Relaxed surfaces of Hf4CN3 (P63mc)

Miller indices refer to the conventional cell with roughly a = 3.2 Å, c = 21.2 Å. A slab's termination, or an adsorbate's site, needn't be the most stable one. Unless it was free, the lattice is the bulk crystal's, which may come from another functional.

A (10-10) slab (8 C, 32 Hf and 24 N atoms), relaxed in r2SCAN:
64
Lattice="3.2085 0 0 0 21.2601 0 0 0 30.7459" pbc="T T F"
Hf 0 0.01 7.842
N 1.604 1.376 8.496
N 1.604 19.837 8.482
Hf 0 2.635 9.515
Hf 0 18.703 9.514
C 1.604 4.009 10.283
N 1.604 17.361 10.293
Hf 1.604 0.007 10.405
N 0 1.397 11.269
Hf 0 5.25 11.275
Hf 0 16.041 11.285
N 0 19.862 11.272
C 1.604 14.669 12.036
N 1.604 6.69 12.135
Hf 1.604 2.684 12.239
Hf 1.604 18.645 12.232
N 0 17.284 13.005
C 0 4.026 13.064
Hf 0 7.866 13.131
Hf 0 13.405 13.06
Hf 0 0.005 13.158
N 1.604 9.169 13.936
N 1.604 12.041 13.917
Hf 1.604 5.263 14.041
Hf 1.604 15.986 14.014
N 1.604 1.351 14.087
N 1.604 19.9 14.089
N 0 6.707 14.846
Hf 0 10.649 14.765
C 0 14.614 14.828
Hf 0 18.602 14.894
Hf 0 2.704 14.956
Hf 1.604 13.334 15.79
C 1.604 3.984 15.918
Hf 1.604 7.972 15.852
N 1.604 17.338 15.9
Hf 1.604 0.019 15.981
Hf 0 5.356 16.732
N 0 9.27 16.656
N 0 11.981 16.659
Hf 0 15.893 16.705
N 0 1.411 16.829
N 0 19.799 16.809
Hf 1.604 10.635 17.588
Hf 1.604 18.496 17.615
Hf 1.604 2.775 17.686
N 1.604 6.654 17.741
C 1.604 14.656 17.682
Hf 0 8.015 18.514
Hf 0 13.314 18.507
N 0 17.32 18.611
C 0 4.039 18.709
Hf 1.604 5.411 19.461
N 1.604 9.232 19.474
N 1.604 12.027 19.477
Hf 1.604 15.88 19.471
Hf 0 10.637 20.341
N 0 6.731 20.453
C 0 14.639 20.463
Hf 1.604 8.073 21.231
Hf 1.604 13.265 21.231
N 0 12.007 22.25
N 0 9.207 22.264
Hf 1.604 10.64 22.904

A (10-11) slab (8 C, 32 Hf and 24 N atoms), relaxed in r2SCAN with the first 42 atoms held:
64
Lattice="3.2085 0 0 1.6043 21.4409 0 0 0 30.8907" pbc="T T F"
Hf 3.209 18.014 11.755
Hf 3.209 4.541 11.862
Hf 1.604 12.619 11.984
Hf 1.604 1.839 12.443
N 1.604 16.594 12.503
N 3.209 11.169 12.728
N 1.604 5.814 12.963
Hf 1.604 20.474 13.01
Hf 3.209 15.081 13.24
C 3.209 3.018 13.531
Hf 1.604 9.693 13.47
N 3.209 18.964 13.747
C 1.604 13.679 13.991
N 1.604 0.268 14.106
Hf 3.209 6.993 14.051
Hf 1.604 17.653 14.51
Hf 1.604 4.181 14.617
Hf 3.209 12.259 14.739
N 1.604 8.064 15.125
Hf 3.209 1.479 15.198
N 3.209 16.234 15.259
N 1.604 10.808 15.484
N 3.209 5.454 15.718
Hf 3.209 20.114 15.766
Hf 1.604 14.721 15.995
Hf 3.209 9.333 16.225
C 1.604 2.658 16.287
N 1.604 18.604 16.503
C 3.209 13.319 16.746
Hf 1.604 6.633 16.806
N 1.604 21.349 16.861
Hf 3.209 17.293 17.265
Hf 3.209 3.821 17.373
Hf 1.604 11.899 17.494
N 3.209 7.704 17.88
Hf 1.604 1.118 17.954
N 1.604 15.874 18.014
N 3.209 10.448 18.239
N 1.604 5.094 18.473
Hf 3.209 14.361 18.75
C 3.209 2.298 19.042
Hf 1.604 8.973 18.98
Hf 1.604 21.168 7.776
N 3.209 19.659 8.226
N 1.605 1.012 8.593
Hf 1.604 18.382 9.097
N 3.209 16.947 9.724
Hf 3.209 2.147 9.759
Hf 3.209 20.842 10.301
Hf 1.604 15.522 10.59
C 1.604 3.419 10.714
N 1.605 19.337 10.981
C 3.209 14.037 11.146
N 3.209 0.683 11.333
Hf 3.209 6.256 19.52
C 1.604 12.969 19.581
Hf 1.604 3.578 20.038
Hf 3.208 11.486 20.155
N 1.604 7.364 20.621
N 1.604 10.11 21.074
N 3.209 4.719 21.188
Hf 3.209 8.662 21.58
Hf 1.604 6.061 22.262
N 3.209 7.128 23.003

A (10-12) slab (8 C, 32 Hf and 24 N atoms), relaxed in r2SCAN with the first 33 atoms held:
64
Lattice="3.2085 0 0 0 21.9745 0 0 0 28.9835" pbc="T T F"
N 0 16.309 11.887
Hf 0 9.341 11.981
Hf 1.604 6.589 12.219
Hf 0 3.728 12.428
Hf 1.604 14.715 12.428
Hf 1.604 0.974 12.666
Hf 0 20.094 12.877
C 0 13.23 12.997
N 0 7.517 13.418
N 1.604 18.504 13.418
Hf 1.604 11.727 13.562
N 1.604 4.853 13.679
C 0 2.008 13.893
Hf 0 17.108 14.011
N 0 10.195 14.118
N 1.604 21.182 14.118
N 1.604 15.606 14.576
Hf 1.604 8.638 14.669
Hf 0 5.886 14.907
Hf 1.604 3.025 15.116
Hf 0 14.012 15.116
Hf 0 0.271 15.354
Hf 1.604 19.391 15.565
C 1.604 12.527 15.685
N 1.604 6.814 16.107
N 0 17.801 16.107
Hf 0 11.024 16.25
N 0 4.15 16.368
C 1.604 1.305 16.582
Hf 1.604 16.405 16.699
N 1.604 9.492 16.807
N 0 20.479 16.807
N 0 14.903 17.264
Hf 0 21.395 7.775
N 1.604 19.845 8.034
N 1.604 0.587 8.736
Hf 0 18.481 8.755
N 1.604 16.978 9.189
Hf 0 15.46 9.858
Hf 0 1.587 10.048
C 1.604 13.939 10.246
Hf 1.604 20.761 10.241
N 0 19.186 10.74
Hf 0 12.436 10.945
C 1.604 2.616 11.172
N 0 5.573 11.417
N 1.604 10.855 11.394
Hf 1.604 17.766 11.358
N 0 21.904 11.419
Hf 0 7.927 17.31
Hf 1.604 5.114 17.614
Hf 1.604 13.274 17.748
Hf 0 2.368 17.778
Hf 1.604 21.596 17.957
C 0 11.81 18.426
N 0 6.113 18.796
Hf 1.604 10.253 18.825
N 1.604 3.423 19.075
C 0 0.611 19.317
N 0 8.8 19.542
Hf 1.604 7.286 19.877
Hf 1.604 1.704 20.343
Hf 0 4.637 20.46
N 1.604 5.687 21.183

A (10-13) slab (8 C, 32 Hf and 24 N atoms), relaxed in r2SCAN with the first 27 atoms held:
64
Lattice="3.2085 0 0 1.6043 22.836 0 0 0 28.2176" pbc="T T F"
Hf 1.604 9.552 11.744
Hf 3.209 18.04 12.087
N 1.604 16.482 12.471
N 1.604 22.073 12.674
C 1.604 2.045 12.78
Hf 3.209 14.836 12.821
N 3.209 4.895 12.903
N 1.604 7.571 12.957
C 1.604 13.294 13.211
Hf 3.209 11.736 13.595
Hf 1.604 20.125 13.9
Hf 1.604 0.149 14.026
N 1.604 10.148 13.967
Hf 3.209 2.911 14.114
Hf 1.604 5.777 14.243
Hf 3.209 8.538 14.331
N 3.209 18.482 14.25
Hf 1.604 17.026 14.674
N 3.209 15.468 15.058
N 3.209 21.059 15.261
C 3.209 1.031 15.367
Hf 1.604 13.822 15.408
N 1.604 3.881 15.489
N 3.209 6.557 15.544
C 3.209 12.28 15.798
Hf 1.604 10.721 16.182
Hf 3.209 19.11 16.487
N 3.209 0.924 7.819
Hf 1.604 1.87 8.782
Hf 1.604 22.041 8.86
N 3.209 20.443 8.97
Hf 1.604 19.046 9.577
N 3.209 17.482 9.859
N 1.604 0.17 10.104
C 3.209 2.914 10.108
Hf 1.604 15.881 10.361
N 1.604 5.863 10.558
C 3.209 14.329 10.561
Hf 1.604 12.747 11.081
Hf 1.604 3.939 11.269
N 3.209 11.107 11.339
Hf 3.209 21.102 11.345
Hf 3.209 1.139 11.489
Hf 3.209 6.679 11.491
N 1.604 19.484 11.645
N 3.209 9.176 16.609
Hf 1.604 1.931 16.689
Hf 1.604 21.98 16.654
Hf 3.209 4.694 16.834
Hf 1.604 7.539 16.88
N 1.604 17.485 16.922
Hf 3.209 15.953 17.131
N 1.604 14.453 17.641
Hf 3.209 12.789 17.936
C 1.604 0.071 18.056
N 3.209 2.87 18.089
N 1.604 5.564 18.127
C 1.604 11.262 18.442
Hf 3.209 9.675 18.68
Hf 3.209 1.038 19.187
N 1.604 8.142 19.21
Hf 3.209 6.608 19.346
Hf 1.604 3.913 19.61
N 3.209 4.869 20.454
